Relaxed crystal structures

Hg9(AsO4)4 (R3c), relaxed in r2SCAN+rVV10:
{"group": "R3c", "cell": {"a": 16.528, "c": 10.913}, "sites": [["Hg", "18b", 0.0227, 0.2111, 0], ["Hg", "18b", 0.0678, 0.5045, 0.4434], ["Hg", "18b", 0.1636, 0.0587, 0.8], ["As", "6a", 0, 0, 0.0856], ["As", "18b", 0.0901, 0.4086, 0.1709], ["O", "6a", 0, 0, 0.4331], ["O", "18b", 0.0092, 0.0995, 0.148], ["O", "18b", 0.0073, 0.2962, 0.1421], ["O", "18b", 0.0416, 0.4671, 0.238], ["O", "18b", 0.1367, 0.4656, 0.0382], ["O", "18b", 0.1711, 0.4052, 0.265]]}

Hg3As4O12Cl2 (R-3), relaxed in r2SCAN+rVV10:
{"group": "R-3", "cell": {"a": 4.849, "c": 50.987}, "sites": [["Hg", "3a", 0, 0, 0], ["Hg", "6c", 0, 0, 0.0989], ["Cl", "6c", 0, 0, 0.1435], ["As", "6c", 0, 0, 0.3825], ["As", "6c", 0, 0, 0.7158], ["O", "18f", 0.3791, 0, 0.029], ["O", "18f", 0.6239, 0, 0.0692]]}

Hg3As4O12Cl2 (P-1), relaxed in r2SCAN+rVV10:
{"group": "P-1", "cell": {"a": 4.839, "b": 4.87, "c": 15.358, "alpha": 93.52, "beta": 90.1, "gamma": 119.78}, "sites": [["Hg", "1a", 0, 0, 0], ["Hg", "2i", -0.024, 0.088, 0.3306], ["Cl", "2i", 0.3398, 0.1246, 0.432], ["As", "2i", 0.3623, 0.7054, 0.1633], ["As", "2i", 0.7005, 0.3814, 0.1634], ["O", "2i", 0.4047, 0.0266, 0.0989], ["O", "2i", 0.022, 0.4033, 0.0953], ["O", "2i", 0.6444, 0.6481, 0.0953], ["O", "2i", 0.6636, 0.0609, 0.2316], ["O", "2i", 0.0407, 0.678, 0.2299], ["O", "2i", 0.4235, 0.4434, 0.2298]]}

Hg3As4O12I2 (P-1), relaxed in r2SCAN+rVV10:
{"group": "P-1", "cell": {"a": 4.828, "b": 4.863, "c": 16.904, "alpha": 93.45, "beta": 89.18, "gamma": 119.74}, "sites": [["Hg", "1a", 0, 0, 0], ["Hg", "2i", -0.036, 0.0753, 0.3017], ["I", "2i", 0.3624, 0.1184, 0.4102], ["As", "2i", 0.35, 0.7002, 0.1485], ["As", "2i", 0.6869, 0.3738, 0.1485], ["O", "2i", 0.3946, 0.0226, 0.0896], ["O", "2i", 0.014, 0.4002, 0.0869], ["O", "2i", 0.6358, 0.6437, 0.0868], ["O", "2i", 0.6481, 0.0518, 0.2098], ["O", "2i", 0.0226, 0.6703, 0.2092], ["O", "2i", 0.4042, 0.4334, 0.2091]]}

HgC6As (P3), relaxed in r2SCAN+rVV10:
{"group": "P3", "cell": {"a": 4.293, "c": 12.906}, "sites": [["C", "3d", 0.3333, -0.0001, 0], ["C", "3d", 0.6666, -0.0001, 0], ["C", "3d", 0.667, 0.0004, 0.2579], ["C", "1a", 0, 0, 0.2579], ["C", "1b", "1/3", "2/3", 0.258], ["C", "1c", "2/3", "1/3", 0.258], ["Hg", "1b", "1/3", "2/3", 0.4986], ["As", "1a", 0, 0, 0.5297], ["As", "1a", 0, 0, 0.7186], ["Hg", "1c", "2/3", "1/3", 0.7483]]}

Hg3As4O12Br2 (P-1), relaxed in r2SCAN+rVV10:
{"group": "P-1", "cell": {"a": 4.832, "b": 4.866, "c": 16.086, "alpha": 93.41, "beta": 89.94, "gamma": 119.75}, "sites": [["Hg", "1a", 0, 0, 0], ["Hg", "2i", -0.0248, 0.0836, 0.3163], ["Br", "2i", 0.3509, 0.1229, 0.4217], ["As", "2i", 0.3595, 0.7036, 0.156], ["As", "2i", 0.6971, 0.3786, 0.156], ["O", "2i", 0.4018, 0.0251, 0.0944], ["O", "2i", 0.02, 0.4021, 0.0912], ["O", "2i", 0.6422, 0.6464, 0.0911], ["O", "2i", 0.6606, 0.0577, 0.2209], ["O", "2i", 0.0364, 0.6754, 0.2197], ["O", "2i", 0.4186, 0.4397, 0.2196]]}

Hg3As4O12Br2 (P-1), relaxed in r2SCAN+rVV10:
{"group": "P-1", "cell": {"a": 4.869, "b": 8.43, "c": 14.093, "alpha": 83.06, "beta": 89.99, "gamma": 89.98}, "sites": [["Hg", "2i", 0.2428, 0.201, 0.3629], ["Hg", "2i", 0.249, 0.2452, -0.0005], ["Hg", "2i", 0.2286, 0.3467, 0.6355], ["As", "2i", 0.2496, 0.5483, 0.1748], ["As", "2i", 0.2495, 0.881, 0.18], ["As", "2i", 0.2523, 0.9548, 0.8194], ["As", "2i", 0.2538, 0.621, 0.8238], ["O", "2i", 0.0635, 0.387, 0.2491], ["O", "2i", 0.061, 1.0114, 0.2535], ["O", "2i", 0.0608, 0.0815, 0.8932], ["O", "2i", 0.0621, 0.4625, 0.8963], ["O", "2i", 0.1281, 0.6967, 0.2513], ["O", "2i", 0.1317, 0.7737, 0.8941], ["O", "2i", 0.3647, 0.7303, 0.1035], ["O", "2i", 0.3779, 0.8005, 0.7479], ["O", "2i", 0.4379, 0.4175, 0.1022], ["O", "2i", 0.4386, 0.0386, 0.1061], ["O", "2i", 0.4391, 0.1156, 0.7485], ["O", "2i", 0.4402, 0.4884, 0.7529], ["Br", "2i", 0.2533, 0.631, 0.5455], ["Br", "2i", 0.2529, 0.0971, 0.5447]]}

CaHg3As6O18Br2 (P1), relaxed in r2SCAN+rVV10:
{"group": "P1", "cell": {"a": 4.831, "b": 4.855, "c": 21.144, "alpha": 92.51, "beta": 90.1, "gamma": 119.83}, "sites": [["Hg", "1a", 0.015, 0.0309, 0.1197], ["Ca", "1a", 0.973, 0.969, 0.8815], ["Hg", "1a", 0.9773, 0.0944, 0.3603], ["Hg", "1a", 0.0188, 0.9055, 0.6401], ["Br", "1a", 0.3508, 0.1271, 0.4405], ["Br", "1a", 0.6461, 0.8729, 0.5598], ["As", "1a", 0.3654, 0.7238, 0.2384], ["As", "1a", 0.6299, 0.2766, 0.7621], ["As", "1a", 0.7034, 0.3999, 0.2384], ["As", "1a", 0.2913, 0.5995, 0.762], ["As", "1a", 0.3254, 0.6676, 0.0009], ["As", "1a", 0.6577, 0.3323, 0.0009], ["O", "1a", 0.4089, 0.0497, 0.1915], ["O", "1a", 0.5878, 0.9502, 0.8091], ["O", "1a", 0.0275, 0.4267, 0.1891], ["O", "1a", 0.9677, 0.5745, 0.8115], ["O", "1a", 0.6499, 0.6715, 0.1891], ["O", "1a", 0.344, 0.3272, 0.8115], ["O", "1a", 0.6653, 0.0744, 0.2877], ["O", "1a", 0.3299, 0.9256, 0.7129], ["O", "1a", 0.0413, 0.6928, 0.2868], ["O", "1a", 0.9535, 0.3071, 0.7136], ["O", "1a", 0.4229, 0.4559, 0.2868], ["O", "1a", 0.572, 0.544, 0.7136], ["O", "1a", 0.6195, 0.0125, 0.0494], ["O", "1a", 0.3619, 0.9873, 0.9521], ["O", "1a", -0.0021, 0.6337, 0.0495], ["O", "1a", 0.9853, 0.3649, 0.9523], ["O", "1a", 0.3767, 0.3913, 0.0495], ["O", "1a", 0.6078, 0.6098, 0.9523]]}

CaHg3As6O18Br2 (P1), relaxed in r2SCAN:
{"group": "P1", "cell": {"a": 4.844, "b": 4.866, "c": 21.885, "alpha": 91.94, "beta": 91.47, "gamma": 119.84}, "sites": [["Hg", "1a", 0.015, 0.0309, 0.1181], ["Ca", "1a", 0.9457, 0.966, 0.8862], ["Hg", "1a", 0.9998, 0.0973, 0.3524], ["Hg", "1a", -0.0292, 0.8997, 0.6513], ["Br", "1a", 0.3516, 0.1292, 0.4353], ["Br", "1a", 0.6202, 0.868, 0.5682], ["As", "1a", 0.3804, 0.7251, 0.2337], ["As", "1a", 0.5895, 0.2726, 0.77], ["As", "1a", 0.7187, 0.4017, 0.2338], ["As", "1a", 0.2506, 0.5947, 0.77], ["As", "1a", 0.3111, 0.6662, 0.0024], ["As", "1a", 0.6434, 0.3308, 0.0024], ["O", "1a", 0.4192, 0.0507, 0.1885], ["O", "1a", 0.5517, 0.9463, 0.8154], ["O", "1a", 0.0372, 0.4272, 0.1861], ["O", "1a", 0.9325, 0.5705, 0.8178], ["O", "1a", 0.6601, 0.6729, 0.1861], ["O", "1a", 0.309, 0.3234, 0.8178], ["O", "1a", 0.6854, 0.0765, 0.2815], ["O", "1a", 0.2842, 0.9205, 0.7225], ["O", "1a", 0.062, 0.6942, 0.2805], ["O", "1a", 0.9074, 0.3025, 0.7232], ["O", "1a", 0.4442, 0.4585, 0.2805], ["O", "1a", 0.5255, 0.5387, 0.7232], ["O", "1a", 0.6106, 0.0115, 0.0493], ["O", "1a", 0.3426, 0.9853, 0.9552], ["O", "1a", 0.989, 0.633, 0.0494], ["O", "1a", 0.9656, 0.3633, 0.9555], ["O", "1a", 0.3676, 0.3901, 0.0494], ["O", "1a", 0.5876, 0.6074, 0.9555]]}

CaHg3As6O18Br2 (P-1), relaxed in r2SCAN+rVV10:
{"group": "P-1", "cell": {"a": 9.66, "b": 4.855, "c": 21.145, "alpha": 92.59, "beta": 90.13, "gamma": 119.82}, "sites": [["Hg", "2i", 0.2599, 0.031, 0.1191], ["Ca", "2i", 0.7603, 0.029, 0.1191], ["Hg", "2i", 0.2391, 0.0926, 0.3601], ["Hg", "2i", 0.7394, 0.0947, 0.3602], ["Br", "2i", 0.4252, 0.1243, 0.4404], ["Br", "2i", 0.9268, 0.1288, 0.4403], ["As", "2i", 0.4336, 0.7215, 0.238], ["As", "2i", 0.9328, 0.7223, 0.2383], ["As", "2i", 0.6026, 0.3993, 0.2384], ["As", "2i", 0.102, 0.3977, 0.238], ["As", "2i", 0.417, 0.6691, 0.0004], ["As", "2i", 0.917, 0.6661, -0.0004], ["O", "2i", 0.4562, 0.048, 0.1908], ["O", "2i", 0.9528, 0.0471, 0.1915], ["O", "2i", 0.2641, 0.4236, 0.1886], ["O", "2i", 0.7641, 0.4242, 0.189], ["O", "2i", 0.5773, 0.6726, 0.1892], ["O", "2i", 0.0739, 0.6672, 0.1883], ["O", "2i", 0.5829, 0.0729, 0.2875], ["O", "2i", 0.0838, 0.0734, 0.2872], ["O", "2i", 0.2714, 0.6922, 0.286], ["O", "2i", 0.7714, 0.691, 0.2872], ["O", "2i", 0.4616, 0.4536, 0.2866], ["O", "2i", 0.9628, 0.4556, 0.2866], ["O", "2i", 0.5671, 0.0139, 0.0482], ["O", "2i", 0.0619, 0.0122, 0.0492], ["O", "2i", 0.2535, 0.6345, 0.0496], ["O", "2i", 0.7532, 0.6353, 0.0475], ["O", "2i", 0.4448, 0.3949, 0.0491], ["O", "2i", 0.9401, 0.3877, 0.0481]]}

CaHg3As6O18Br2 (P-1), relaxed in r2SCAN+rVV10:
{"group": "P-1", "cell": {"a": 4.856, "b": 8.411, "c": 19.135, "alpha": 84.97, "beta": 89.87, "gamma": 89.99}, "sites": [["Hg", "2i", 0.2423, 0.1926, 0.3993], ["Hg", "2i", 0.2313, 0.3536, 0.5996], ["Hg", "2i", 0.2478, 0.221, 0.1316], ["Ca", "2i", 0.7509, 0.725, 0.1318], ["As", "2i", 0.2494, 0.5316, 0.2612], ["As", "2i", 0.2484, 0.8643, 0.2647], ["As", "2i", 0.2521, 0.972, 0.7352], ["As", "2i", 0.2526, 0.6378, 0.7382], ["As", "2i", 0.2513, 0.583, -0.0004], ["As", "2i", 0.2516, 0.9164, -0.0004], ["O", "2i", 0.0641, 0.3732, 0.3153], ["O", "2i", 0.0607, 0.9996, 0.3186], ["O", "2i", 0.0625, 0.1049, 0.7887], ["O", "2i", 0.0626, 0.4816, 0.7909], ["O", "2i", 0.1283, 0.6838, 0.3176], ["O", "2i", 0.1306, 0.7945, 0.7901], ["O", "2i", 0.3669, 0.7093, 0.2087], ["O", "2i", 0.3797, 0.8131, 0.6831], ["O", "2i", 0.4398, 0.3985, 0.207], ["O", "2i", 0.439, 0.017, 0.2097], ["O", "2i", 0.4405, 0.1279, 0.6828], ["O", "2i", 0.4402, 0.5018, 0.6858], ["O", "2i", 0.0587, 0.0472, 0.0544], ["O", "2i", 0.0591, 0.4303, 0.0544], ["O", "2i", 0.1266, 0.7394, 0.0528], ["O", "2i", 0.6289, 0.2391, 0.0548], ["O", "2i", 0.5618, 0.5529, 0.0532], ["O", "2i", 0.5617, 0.9264, 0.0533], ["Br", "2i", 0.2529, 0.6341, 0.5338], ["Br", "2i", 0.2522, 0.099, 0.5331]]}
